Relaxed structures from a DFT study of Ti on Al's site in AlN (P63mc)

They can include metastable forms and reference structures, such as a clean host or a free molecule. Learned potentials proposed many of the starting structures, and made any amorphous part.

A periodic cell (Al149N150Ti, charge +1), relaxed in DD-r2SCAN (23.6% exact exchange):
300
Lattice="15.468 0 0 -7.734 13.3956 0 0 0 14.8518" pbc="T T T"
Al 0.008 1.791 0
Al 3.092 1.788 -0.001
Al 6.177 1.791 0
Al 9.249 1.817 0.007
Al 12.403 1.817 0.007
Al -1.543 4.472 0
Al 1.547 4.465 -0.001
Al 4.638 4.465 -0.001
Al 7.728 4.472 0
Al 10.826 4.473 0.001
Al -3.096 7.145 -0.001
Al -0.005 7.137 0
Al 3.092 7.134 0
Al 6.189 7.137 0
Al 9.28 7.145 -0.001
Al -4.642 9.822 -0.001
Al -1.555 9.82 0.001
Al 1.534 9.782 0.007
Al 4.65 9.782 0.007
Al 7.739 9.82 0.001
Al -6.18 12.503 0
Al -3.103 12.503 0
Al -0.043 12.514 0.007
Al 6.227 12.514 0.007
N -0.002 1.786 1.89
N 3.092 1.786 1.89
N 6.187 1.786 1.89
N 9.279 1.787 1.889
N 12.374 1.787 1.889
N -1.548 4.465 1.89
N 1.546 4.465 1.89
N 4.639 4.465 1.89
N 7.732 4.465 1.89
N 10.826 4.464 1.891
N -3.094 7.144 1.89
N -0.001 7.144 1.89
N 3.092 7.145 1.89
N 6.185 7.144 1.89
N 9.279 7.144 1.89
N -4.642 9.824 1.89
N -1.547 9.824 1.891
N 1.545 9.823 1.889
N 4.639 9.823 1.889
N 7.732 9.824 1.891
N -6.188 12.503 1.89
N -3.095 12.503 1.89
N -0.002 12.503 1.889
N 3.092 12.503 1.872
N 6.187 12.503 1.889
Al 1.547 0.894 2.477
Al 4.637 0.894 2.477
Al 7.727 0.897 2.483
Al 10.826 0.924 2.489
Al 13.926 0.897 2.483
Al 0 3.574 2.477
Al 3.092 3.572 2.476
Al 6.184 3.574 2.477
Al 9.277 3.581 2.48
Al 12.375 3.581 2.48
Al 1.545 6.249 2.477
Al 4.639 6.249 2.477
Al -1.549 6.252 2.477
Al 7.733 6.252 2.477
Al 10.826 6.254 2.476
Al -3.097 8.93 2.476
Al -0.008 8.925 2.48
Al 3.092 8.924 2.483
Al 6.192 8.925 2.48
Al 9.281 8.93 2.476
Al -4.642 11.609 2.477
Al -1.557 11.607 2.48
Al 1.519 11.594 2.489
Al 4.666 11.594 2.489
Al 7.741 11.607 2.48
N 1.545 0.893 4.366
N 4.64 0.893 4.366
N 7.734 0.892 4.369
N 10.826 0.89 4.366
N 13.919 0.893 4.369
N -0.002 3.572 4.366
N 3.092 3.572 4.366
N 6.186 3.572 4.366
N 9.28 3.57 4.368
N 12.373 3.57 4.368
N -1.548 6.251 4.366
N 1.546 6.252 4.366
N 4.639 6.252 4.366
N 7.733 6.251 4.366
N 10.826 6.251 4.366
N -3.094 8.931 4.366
N 0 8.932 4.368
N 3.092 8.932 4.369
N 6.184 8.932 4.368
N 9.279 8.931 4.366
N -4.642 11.61 4.366
N -1.546 11.61 4.368
N 1.548 11.612 4.366
N 4.636 11.612 4.366
N 7.731 11.61 4.368
Al 0.001 1.788 4.953
Al 3.092 1.787 4.951
Al 6.183 1.788 4.953
Al 9.277 1.788 4.958
Al 12.375 1.788 4.958
Al -1.547 4.466 4.952
Al 1.546 4.465 4.951
Al 4.638 4.465 4.951
Al 7.731 4.466 4.952
Al 10.826 4.467 4.953
Al -3.095 7.145 4.951
Al -0.001 7.143 4.952
Al 3.092 7.142 4.953
Al 6.186 7.143 4.952
Al 9.28 7.145 4.951
Al -4.642 9.824 4.951
Al -1.55 9.823 4.953
Al 1.545 9.821 4.958
Al 4.639 9.821 4.958
Al 7.734 9.823 4.953
Al -6.187 12.504 4.953
Al -3.096 12.504 4.952
Al -0.004 12.504 4.958
Al 3.092 12.503 4.963
Al 6.189 12.504 4.958
N -0.002 1.786 6.843
N 3.092 1.786 6.841
N 6.186 1.786 6.842
N 9.281 1.785 6.847
N 12.371 1.785 6.847
N -1.548 4.465 6.842
N 1.545 4.465 6.841
N 4.639 4.465 6.841
N 7.733 4.465 6.842
N 10.826 4.465 6.843
N -3.095 7.145 6.841
N -0.001 7.145 6.842
N 3.092 7.145 6.843
N 6.186 7.145 6.842
N 9.28 7.145 6.841
N -4.642 9.824 6.841
N -1.548 9.824 6.843
N 1.546 9.826 6.847
N 4.639 9.826 6.847
N 7.733 9.824 6.843
N -6.189 12.503 6.842
N -3.095 12.503 6.842
N 0 12.502 6.847
N 6.184 12.502 6.847
N 3.092 12.503 6.851
Al 1.547 0.894 7.426
Al 4.638 0.894 7.426
Al 7.73 0.895 7.428
Al 10.826 0.895 7.434
Al 13.922 0.895 7.428
Al -0.001 3.573 7.426
Al 3.092 3.572 7.425
Al 6.185 3.573 7.426
Al 9.279 3.575 7.426
Al 12.373 3.575 7.426
Al -1.549 6.252 7.425
Al 1.545 6.25 7.426
Al 4.639 6.25 7.426
Al 7.733 6.252 7.425
Al 10.826 6.253 7.425
Al -3.096 8.93 7.426
Al -0.004 8.929 7.427
Al 3.092 8.928 7.428
Al 6.188 8.929 7.426
Al 9.281 8.93 7.425
Al -4.642 11.609 7.425
Al -1.551 11.609 7.427
Al 1.544 11.609 7.434
Al 4.64 11.609 7.434
Al 7.735 11.609 7.427
N 1.546 0.893 9.317
N 4.639 0.893 9.317
N 7.731 0.894 9.319
N 10.826 0.893 9.331
N 13.921 0.894 9.319
N -0.001 3.573 9.317
N 3.092 3.572 9.316
N 6.186 3.573 9.317
N 9.279 3.574 9.318
N 12.373 3.574 9.318
N -1.549 6.252 9.316
N 1.545 6.251 9.317
N 4.639 6.251 9.317
N 7.733 6.252 9.316
N 10.826 6.252 9.316
N -3.095 8.93 9.317
N -0.003 8.93 9.318
N 3.092 8.929 9.319
N 6.187 8.93 9.318
N 9.28 8.93 9.316
N -4.642 11.609 9.316
N -1.549 11.609 9.318
N 1.546 11.61 9.331
N 4.638 11.61 9.331
N 7.734 11.609 9.318
Al 0.003 1.789 9.9
Al 3.092 1.787 9.899
Al 6.182 1.789 9.899
Al 9.274 1.792 9.896
Al 12.379 1.792 9.896
Al -1.546 4.467 9.899
Al 1.546 4.465 9.899
Al 4.638 4.465 9.899
Al 7.731 4.467 9.899
Al 10.826 4.468 9.899
Al -3.095 7.145 9.899
Al -0.002 7.142 9.899
Al 3.092 7.14 9.899
Al 6.187 7.142 9.899
Al 9.28 7.145 9.899
Al -4.642 9.823 9.899
Al -1.551 9.822 9.899
Al 1.543 9.816 9.896
Al 4.641 9.816 9.896
Al 7.735 9.822 9.899
Al -6.186 12.504 9.899
Al -3.098 12.503 9.899
Al -0.009 12.505 9.896
Al 3.092 12.503 9.903
Al 6.194 12.505 9.896
N 0 1.787 11.792
N 3.092 1.787 11.791
N 6.184 1.787 11.792
N 9.275 1.79 11.793
N 12.377 1.79 11.793
N -1.547 4.466 11.791
N 1.546 4.465 11.791
N 4.638 4.465 11.791
N 7.731 4.466 11.791
N 10.826 4.466 11.792
N -3.095 7.144 11.791
N -0.001 7.143 11.791
N 3.092 7.143 11.792
N 6.186 7.143 11.791
N 9.279 7.144 11.791
N -4.642 9.824 11.791
N -1.549 9.823 11.792
N 1.544 9.818 11.793
N 4.64 9.818 11.793
N 7.733 9.823 11.792
N -6.187 12.504 11.791
N -3.096 12.504 11.791
N -0.007 12.505 11.793
N 3.092 12.503 11.823
N 6.191 12.505 11.793
Al 10.826 0.915 12.335
Al 1.526 11.599 12.335
Al 4.658 11.599 12.335
Al 1.548 0.894 12.374
Al 4.636 0.894 12.374
Al 7.726 0.897 12.371
Al 13.927 0.897 12.371
Al 0 3.574 12.374
Al 3.092 3.572 12.374
Al 6.184 3.574 12.374
Al 9.277 3.582 12.372
Al 12.375 3.582 12.372
Al 1.545 6.249 12.374
Al 4.64 6.249 12.374
Al -1.549 6.252 12.373
Al 7.733 6.252 12.373
Al 10.826 6.254 12.374
Al -3.097 8.929 12.374
Al -0.008 8.924 12.372
Al 3.092 8.923 12.371
Al 6.193 8.924 12.372
Al 9.282 8.929 12.374
Al -4.642 11.609 12.373
Al -1.557 11.607 12.372
Al 7.742 11.607 12.372
N 1.546 0.892 14.267
N 4.638 0.892 14.266
N 7.732 0.893 14.267
N 10.826 0.927 14.258
N 13.92 0.893 14.267
N -0.002 3.573 14.266
N 3.092 3.572 14.266
N 6.186 3.573 14.266
N 9.278 3.58 14.265
N 12.375 3.58 14.265
N -1.55 6.252 14.265
N 1.544 6.251 14.266
N 4.64 6.251 14.266
N 7.734 6.252 14.265
N 10.826 6.253 14.266
N -3.096 8.93 14.266
N -0.008 8.925 14.265
N 3.092 8.93 14.267
N 6.192 8.925 14.265
N 9.281 8.93 14.266
N -4.642 11.608 14.265
N -1.556 11.607 14.265
N 1.516 11.593 14.258
N 4.669 11.593 14.258
N 7.74 11.607 14.265
Ti 3.092 12.503 14.808

A periodic cell (Al149N150Ti, net moment 1 μB), relaxed in DD-r2SCAN (23.6% exact exchange):
300
Lattice="15.468 0 0 -7.734 13.3956 0 0 0 14.8518" pbc="T T T"
Al -0.003 1.785 -0.001
Al 3.093 1.789 0.003
Al 9.281 1.786 -0.001
Al 12.373 1.786 0
Al -1.55 4.466 0
Al 1.548 4.464 0.004
Al 4.637 4.464 0.003
Al 10.826 4.466 -0.001
Al -3.096 7.145 0.001
Al -0.003 7.146 0
Al 3.093 7.147 -0.001
Al 9.28 7.145 0
Al -4.641 9.823 0
Al -1.548 9.824 -0.001
Al 1.546 9.824 0
Al 4.64 9.824 -0.001
Al 7.733 9.823 -0.001
Al 0 12.502 -0.001
Al 3.093 12.502 0
Al 6.186 12.502 -0.001
N -0.004 1.785 1.888
N 3.093 1.79 1.902
N 6.191 1.784 1.885
N 9.282 1.785 1.89
N 12.374 1.786 1.891
N -1.55 4.467 1.89
N 1.549 4.464 1.903
N 4.637 4.463 1.902
N 7.736 4.467 1.887
N 10.827 4.466 1.889
N -3.095 7.145 1.891
N -0.003 7.146 1.89
N 3.093 7.148 1.888
N 6.189 7.146 1.888
N 9.281 7.145 1.891
N -4.641 9.823 1.891
N -1.548 9.823 1.889
N 1.547 9.824 1.891
N 4.64 9.824 1.89
N 7.734 9.823 1.889
N -6.187 12.5 1.888
N -3.094 12.499 1.887
N 0.001 12.502 1.89
N 3.094 12.502 1.891
N 6.186 12.502 1.89
Al 1.541 0.889 2.468
Al 4.647 0.889 2.467
Al 7.736 0.892 2.474
Al 10.827 0.892 2.475
Al 13.919 0.892 2.475
Al -0.007 3.57 2.47
Al 3.093 3.572 2.498
Al 6.194 3.568 2.467
Al 9.282 3.572 2.473
Al 12.372 3.572 2.474
Al -1.549 6.252 2.475
Al 1.545 6.258 2.47
Al 4.641 6.257 2.468
Al 7.734 6.251 2.474
Al 10.827 6.251 2.475
Al -3.094 8.931 2.475
Al -0.001 8.932 2.474
Al 3.093 8.932 2.475
Al 6.187 8.931 2.473
Al 9.28 8.93 2.474
Al -4.64 11.609 2.474
Al -1.546 11.609 2.473
Al 1.547 11.609 2.475
Al 4.64 11.609 2.475
Al 7.733 11.608 2.473
N 1.536 0.885 4.354
N 4.653 0.884 4.352
N 7.738 0.89 4.366
N 10.828 0.892 4.366
N 13.919 0.892 4.367
N -0.013 3.569 4.358
N 3.091 3.573 4.423
N 6.201 3.565 4.352
N 9.284 3.57 4.363
N 12.37 3.57 4.364
N -1.549 6.252 4.367
N 1.543 6.264 4.358
N 4.642 6.264 4.354
N 7.734 6.251 4.365
N 10.827 6.251 4.366
N -3.094 8.931 4.366
N -0.001 8.934 4.364
N 3.093 8.932 4.367
N 6.188 8.933 4.363
N 9.28 8.93 4.365
N -4.64 11.609 4.365
N -1.543 11.607 4.363
N 1.548 11.609 4.366
N 4.64 11.609 4.366
N 7.731 11.607 4.363
Al 3.096 1.746 4.93
Al -0.002 1.785 4.948
Al 6.191 1.783 4.948
Al 9.283 1.785 4.95
Al 1.513 4.485 4.933
Al 4.675 4.483 4.93
Al 7.742 4.464 4.949
Al 10.827 4.465 4.95
Al 3.094 7.146 4.948
Al 6.191 7.15 4.949
Al -1.547 9.824 4.95
Al 4.641 9.824 4.95
Al 7.734 9.823 4.95
Al -6.191 12.496 4.949
Al -3.089 12.496 4.949
Al 0.002 12.501 4.95
Al 3.094 12.502 4.95
Al 6.187 12.501 4.95
Al 12.373 1.786 4.95
Al -1.557 4.466 4.95
Al -3.096 7.146 4.951
Al 9.281 7.145 4.95
Al -0.006 7.152 4.95
Al -4.641 9.823 4.95
Al 1.546 9.824 4.95
N 3.11 1.66 6.801
N 0.003 1.787 6.843
N 6.193 1.782 6.842
N 9.285 1.784 6.842
N 12.374 1.785 6.843
N -1.576 4.469 6.841
N 1.428 4.534 6.82
N 4.757 4.514 6.801
N 7.761 4.466 6.84
N 10.827 4.466 6.841
N -3.099 7.147 6.842
N 3.094 7.14 6.843
N 9.283 7.146 6.841
N -0.018 7.167 6.841
N 6.201 7.162 6.839
N -4.641 9.82 6.841
N -1.549 9.823 6.841
N 1.547 9.823 6.843
N 4.641 9.824 6.842
N 7.734 9.823 6.841
N -6.196 12.482 6.839
N -3.081 12.478 6.84
N 0.003 12.5 6.842
N 3.095 12.502 6.841
N 6.187 12.501 6.842
Ti 3.066 3.587 7.316
Al 1.543 0.864 7.426
Al 4.659 0.859 7.431
Al 7.739 0.89 7.426
Al 10.829 0.89 7.427
Al 13.921 0.891 7.426
Al -0.048 3.574 7.434
Al 6.226 3.573 7.431
Al 9.291 3.57 7.428
Al 12.362 3.571 7.429
Al -1.555 6.256 7.426
Al 1.521 6.291 7.434
Al 4.663 6.269 7.426
Al 7.738 6.252 7.424
Al 10.826 6.252 7.426
Al -3.095 8.931 7.426
Al -0.005 8.942 7.429
Al 3.095 8.932 7.426
Al 6.191 8.937 7.428
Al 9.28 8.93 7.425
Al -4.639 11.605 7.424
Al -1.54 11.602 7.429
Al 1.55 11.609 7.427
Al 4.64 11.609 7.426
Al 7.73 11.603 7.428
N 1.543 0.89 9.316
N 4.641 0.891 9.321
N 7.734 0.893 9.318
N 10.828 0.892 9.318
N 13.92 0.893 9.318
N -0.012 3.574 9.322
N 6.189 3.572 9.321
N 9.281 3.571 9.32
N 12.369 3.572 9.32
N -1.55 6.253 9.319
N 1.539 6.26 9.322
N 4.641 6.255 9.316
N 7.733 6.251 9.317
N 10.826 6.251 9.318
N -3.095 8.932 9.318
N -0.002 8.935 9.32
N 3.093 8.931 9.318
N 6.187 8.932 9.319
N 9.28 8.931 9.317
N -4.641 11.61 9.317
N -1.546 11.609 9.32
N 1.547 11.61 9.318
N 4.64 11.61 9.317
N 7.732 11.608 9.319
N 3.079 3.58 9.373
Al -0.001 1.787 9.904
Al 3.088 1.788 9.903
Al 6.186 1.786 9.904
Al 9.281 1.785 9.902
Al 12.373 1.786 9.903
Al -1.555 4.468 9.907
Al 1.535 4.472 9.916
Al 4.636 4.469 9.903
Al 7.734 4.466 9.905
Al 10.825 4.466 9.904
Al -3.097 7.146 9.902
Al -0.006 7.15 9.907
Al 3.093 7.144 9.904
Al 6.188 7.145 9.903
Al 9.279 7.145 9.901
Al -4.642 9.824 9.901
Al -1.549 9.825 9.904
Al 1.546 9.824 9.903
Al 4.64 9.824 9.902
Al 7.734 9.823 9.903
Al -6.188 12.501 9.903
Al -3.094 12.502 9.905
Al 0.001 12.502 9.902
Al 3.094 12.502 9.902
Al 6.186 12.502 9.902
N 0 1.787 11.796
N 3.092 1.781 11.799
N 6.186 1.786 11.796
N 9.281 1.786 11.793
N 12.374 1.786 11.793
N -1.551 4.466 11.797
N 1.537 4.47 11.805
N 4.644 4.468 11.799
N 7.734 4.466 11.795
N 10.826 4.466 11.794
N -3.096 7.145 11.793
N -0.003 7.147 11.797
N 3.092 7.144 11.796
N 6.186 7.145 11.794
N 9.28 7.145 11.792
N -4.642 9.824 11.792
N -1.549 9.824 11.795
N 1.546 9.824 11.793
N 4.639 9.824 11.793
N 7.733 9.824 11.793
N -6.189 12.502 11.794
N -3.094 12.502 11.795
N 0 12.502 11.793
N 3.093 12.502 11.793
N 6.186 12.503 11.793
Al 1.547 0.893 12.381
Al 4.639 0.893 12.379
Al 7.734 0.893 12.376
Al 10.827 0.893 12.377
Al 13.92 0.893 12.377
Al -0.004 3.573 12.383
Al 3.092 3.573 12.369
Al 6.186 3.573 12.379
Al 9.28 3.572 12.377
Al 12.371 3.572 12.378
Al -1.55 6.253 12.379
Al 1.544 6.254 12.383
Al 4.64 6.251 12.38
Al 7.734 6.252 12.377
Al 10.826 6.252 12.377
Al -3.095 8.931 12.377
Al -0.001 8.933 12.378
Al 3.093 8.931 12.377
Al 6.186 8.931 12.376
Al 9.28 8.931 12.376
Al -4.641 11.609 12.377
Al -1.547 11.61 12.377
Al 1.547 11.61 12.377
Al 4.64 11.61 12.377
Al 7.733 11.609 12.376
N 1.546 0.893 14.273
N 4.639 0.893 14.272
N 7.735 0.892 14.266
N 10.827 0.892 14.268
N 13.92 0.893 14.267
N -0.002 3.573 14.274
N 3.092 3.573 14.268
N 6.186 3.573 14.272
N 9.281 3.571 14.267
N 12.373 3.572 14.269
N -1.549 6.252 14.269
N 1.545 6.252 14.274
N 4.64 6.251 14.273
N 7.734 6.252 14.267
N 10.826 6.252 14.268
N -3.095 8.931 14.268
N -0.001 8.932 14.269
N 3.093 8.932 14.267
N 6.186 8.931 14.267
N 9.28 8.93 14.267
N -4.641 11.609 14.267
N -1.547 11.61 14.267
N 1.547 11.61 14.268
N 4.64 11.61 14.268
N 7.733 11.61 14.267
Al 6.189 1.785 14.849
Al 7.735 4.466 14.85
Al -3.094 12.501 14.85
Al 6.188 7.145 14.85
Al -6.188 12.501 14.85

A periodic cell (Al149N150Ti, charge -1, net moment 2 μB), relaxed in DD-r2SCAN (23.6% exact exchange):
300
Lattice="15.468 0 0 -7.734 13.3956 0 0 0 14.8518" pbc="T T T"
Al -0.001 1.787 0.003
Al 3.093 1.787 0.001
Al 6.186 1.786 0.001
Al 9.28 1.786 0.001
Al 12.372 1.787 0.001
Al -1.553 4.463 0.003
Al 1.55 4.463 0.003
Al 4.639 4.465 0.001
Al 7.733 4.465 0
Al 10.827 4.465 0.001
Al -3.091 7.147 -0.001
Al -0.001 7.098 0.002
Al 3.089 7.147 -0.001
Al 6.186 7.145 0.001
Al 9.28 7.145 0.001
Al -4.646 9.821 0.003
Al -1.588 9.847 0.002
Al 1.585 9.847 0.002
Al 4.643 9.821 0.003
Al 7.733 9.822 0.001
Al -6.188 12.502 0.003
Al -3.094 12.508 0.003
Al -0.001 12.498 -0.001
Al 3.092 12.508 0.003
Al 6.185 12.502 0.003
N -0.001 6.91 1.832
N -1.751 9.941 1.832
N 1.749 9.941 1.832
N -0.001 1.781 1.892
N 3.092 1.786 1.891
N 6.187 1.791 1.893
N 9.279 1.791 1.893
N 12.373 1.786 1.891
N -1.571 4.423 1.89
N 1.568 4.423 1.89
N 4.644 4.464 1.893
N 7.733 4.465 1.891
N 10.822 4.464 1.893
N -3.097 7.143 1.892
N 3.094 7.143 1.892
N 6.19 7.141 1.893
N 9.276 7.141 1.893
N -4.69 9.825 1.89
N 4.687 9.825 1.89
N 7.733 9.824 1.891
N -6.193 12.506 1.892
N -3.12 12.544 1.89
N -0.001 12.505 1.893
N 3.117 12.544 1.89
N 6.191 12.506 1.892
Ti -0.001 8.93 2.301
Al 1.546 0.894 2.474
Al 4.634 0.907 2.48
Al 7.733 0.892 2.476
Al 10.831 0.907 2.48
Al 13.919 0.894 2.474
Al -0.001 3.57 2.471
Al 3.102 3.561 2.48
Al 6.188 3.574 2.477
Al 9.277 3.574 2.477
Al 12.364 3.561 2.48
Al -1.554 6.209 2.477
Al 1.552 6.209 2.477
Al 7.733 6.249 2.477
Al 4.638 6.252 2.476
Al 10.828 6.252 2.476
Al -3.134 8.946 2.477
Al 3.132 8.946 2.477
Al 6.2 8.928 2.48
Al 9.265 8.928 2.48
Al -4.644 11.611 2.471
Al -1.581 11.636 2.477
Al 1.579 11.636 2.477
Al 4.641 11.611 2.471
Al 7.733 11.609 2.474
N 1.546 0.894 4.368
N 4.638 0.899 4.372
N 7.733 0.896 4.369
N 10.827 0.899 4.372
N 13.919 0.893 4.368
N -0.001 3.57 4.367
N 3.097 3.569 4.372
N 6.187 3.573 4.369
N 9.278 3.573 4.369
N 12.369 3.569 4.372
N -1.555 6.241 4.372
N 1.552 6.241 4.372
N 7.733 6.25 4.369
N 4.641 6.25 4.369
N 10.824 6.25 4.369
N -3.108 8.93 4.372
N 3.105 8.93 4.372
N 6.191 8.929 4.372
N 9.274 8.929 4.372
N -4.644 11.611 4.367
N -1.554 11.621 4.372
N 1.551 11.621 4.372
N 4.641 11.611 4.367
N 7.733 11.609 4.368
N -0.001 8.931 4.496
Al -0.001 1.787 4.949
Al -3.091 7.147 4.949
Al 3.088 7.147 4.949
Al -0.001 7.155 4.945
Al -1.539 9.819 4.945
Al 1.537 9.819 4.945
Al -6.188 12.503 4.949
Al -0.001 12.498 4.949
Al 6.186 12.503 4.949
Al 3.092 1.786 4.955
Al 6.187 1.786 4.952
Al 9.279 1.786 4.952
Al 12.373 1.786 4.955
Al -1.549 4.464 4.952
Al 1.546 4.464 4.952
Al 4.639 4.466 4.952
Al 7.733 4.465 4.952
Al 10.826 4.466 4.952
Al 6.185 7.144 4.952
Al 9.28 7.144 4.952
Al -4.643 9.824 4.952
Al 4.64 9.824 4.952
Al 7.733 9.824 4.955
Al -3.096 12.504 4.952
Al 3.093 12.504 4.952
N -0.001 1.785 6.841
N 3.091 1.786 6.845
N 6.186 1.788 6.843
N 9.279 1.788 6.843
N 12.374 1.786 6.845
N -1.55 4.46 6.845
N 1.547 4.46 6.845
N 4.64 4.465 6.843
N 7.733 4.465 6.843
N 10.825 4.465 6.843
N -3.096 7.144 6.845
N 3.094 7.144 6.845
N 6.187 7.144 6.843
N 9.278 7.144 6.843
N -4.648 9.825 6.845
N 4.645 9.825 6.845
N 7.733 9.825 6.845
N -6.19 12.504 6.841
N -3.099 12.507 6.845
N -0.001 12.504 6.845
N 3.096 12.507 6.845
N 6.187 12.504 6.841
N -0.001 7.125 6.854
N -1.565 9.834 6.854
N 1.563 9.834 6.854
Al 1.545 0.893 7.426
Al 4.639 0.894 7.426
Al 7.733 0.892 7.424
Al 10.826 0.894 7.426
Al 13.921 0.893 7.426
Al -0.001 3.571 7.425
Al 3.093 3.572 7.426
Al 6.186 3.572 7.427
Al 9.279 3.572 7.427
Al 12.372 3.572 7.426
Al -1.546 6.249 7.426
Al 1.544 6.249 7.426
Al 4.638 6.252 7.424
Al 7.733 6.251 7.427
Al 10.827 6.252 7.424
Al -3.096 8.933 7.426
Al -0.001 8.931 7.385
Al 3.093 8.933 7.426
Al 6.187 8.93 7.426
Al 9.279 8.93 7.426
Al -4.643 11.61 7.425
Al -1.551 11.609 7.426
Al 1.548 11.609 7.426
Al 4.64 11.61 7.425
Al 7.733 11.611 7.426
N 1.545 0.893 9.317
N 4.639 0.895 9.316
N 7.733 0.897 9.314
N 10.826 0.895 9.316
N 13.92 0.893 9.317
N -0.001 3.57 9.315
N 3.094 3.572 9.316
N 6.187 3.573 9.317
N 9.279 3.573 9.317
N 12.371 3.572 9.317
N -1.55 6.249 9.319
N 1.547 6.249 9.319
N 4.642 6.25 9.314
N 10.823 6.25 9.314
N 7.733 6.251 9.317
N -3.098 8.93 9.319
N -0.001 8.931 9.299
N 3.095 8.931 9.319
N 6.187 8.93 9.317
N 9.278 8.93 9.316
N -4.644 11.611 9.315
N -1.549 11.612 9.319
N 1.547 11.612 9.319
N 4.641 11.611 9.315
N 7.733 11.61 9.317
Al -0.001 1.786 9.902
Al 3.092 1.786 9.9
Al 6.186 1.786 9.901
Al 9.279 1.786 9.901
Al 12.373 1.786 9.9
Al -1.548 4.464 9.898
Al 1.545 4.464 9.898
Al 4.639 4.466 9.901
Al 7.733 4.465 9.902
Al 10.826 4.466 9.901
Al -3.097 7.144 9.895
Al 3.094 7.144 9.895
Al 6.186 7.144 9.901
Al 9.28 7.144 9.901
Al -0.001 7.152 9.895
Al -4.642 9.824 9.898
Al -1.542 9.82 9.895
Al 1.539 9.82 9.895
Al 4.64 9.824 9.898
Al 7.733 9.824 9.9
Al -6.188 12.503 9.902
Al -3.096 12.503 9.898
Al -0.001 12.505 9.895
Al 3.093 12.503 9.898
Al 6.186 12.503 9.902
N -0.001 1.786 11.793
N 3.092 1.786 11.79
N 6.186 1.787 11.791
N 9.279 1.787 11.791
N 12.374 1.786 11.79
N -1.548 4.461 11.786
N 1.545 4.461 11.786
N 4.64 4.465 11.791
N 7.733 4.465 11.792
N 10.825 4.465 11.791
N -3.1 7.142 11.781
N 3.097 7.142 11.781
N 6.187 7.144 11.791
N 9.279 7.144 11.791
N -0.001 7.15 11.794
N -4.646 9.826 11.786
N -1.543 9.821 11.794
N 1.54 9.821 11.794
N 4.643 9.826 11.786
N 7.733 9.824 11.79
N -6.189 12.503 11.793
N -3.099 12.505 11.786
N -0.001 12.508 11.781
N 3.096 12.505 11.786
N 6.186 12.503 11.793
Al 1.546 0.893 12.378
Al 4.639 0.893 12.375
Al 7.733 0.892 12.378
Al 10.826 0.893 12.375
Al 13.919 0.893 12.378
Al -0.001 3.574 12.377
Al 3.092 3.572 12.375
Al 6.185 3.572 12.377
Al 9.28 3.572 12.377
Al 12.373 3.572 12.375
Al -1.552 6.25 12.366
Al 1.55 6.25 12.366
Al 4.638 6.252 12.378
Al 7.733 6.252 12.377
Al 10.827 6.252 12.378
Al -3.098 8.928 12.366
Al -0.001 8.931 12.412
Al 3.096 8.928 12.366
Al 6.186 8.931 12.375
Al 9.279 8.931 12.375
Al -4.641 11.609 12.377
Al -1.547 11.614 12.366
Al 1.545 11.614 12.366
Al 4.638 11.609 12.377
Al 7.733 11.609 12.378
N -1.564 6.24 14.244
N 1.562 6.24 14.244
N -3.113 8.922 14.244
N 3.11 8.922 14.244
N -1.55 11.629 14.244
N 1.547 11.629 14.244
N 1.546 0.893 14.268
N 4.638 0.898 14.263
N 7.733 0.897 14.268
N 10.827 0.898 14.263
N 13.92 0.893 14.268
N -0.001 3.572 14.268
N 3.096 3.569 14.263
N 6.187 3.573 14.267
N 9.279 3.573 14.267
N 12.369 3.569 14.263
N 4.642 6.25 14.268
N 10.823 6.25 14.268
N 7.733 6.251 14.267
N -0.001 8.931 14.33
N 6.191 8.929 14.263
N 9.275 8.929 14.263
N -4.642 11.61 14.268
N 4.639 11.61 14.268
N 7.733 11.61 14.268
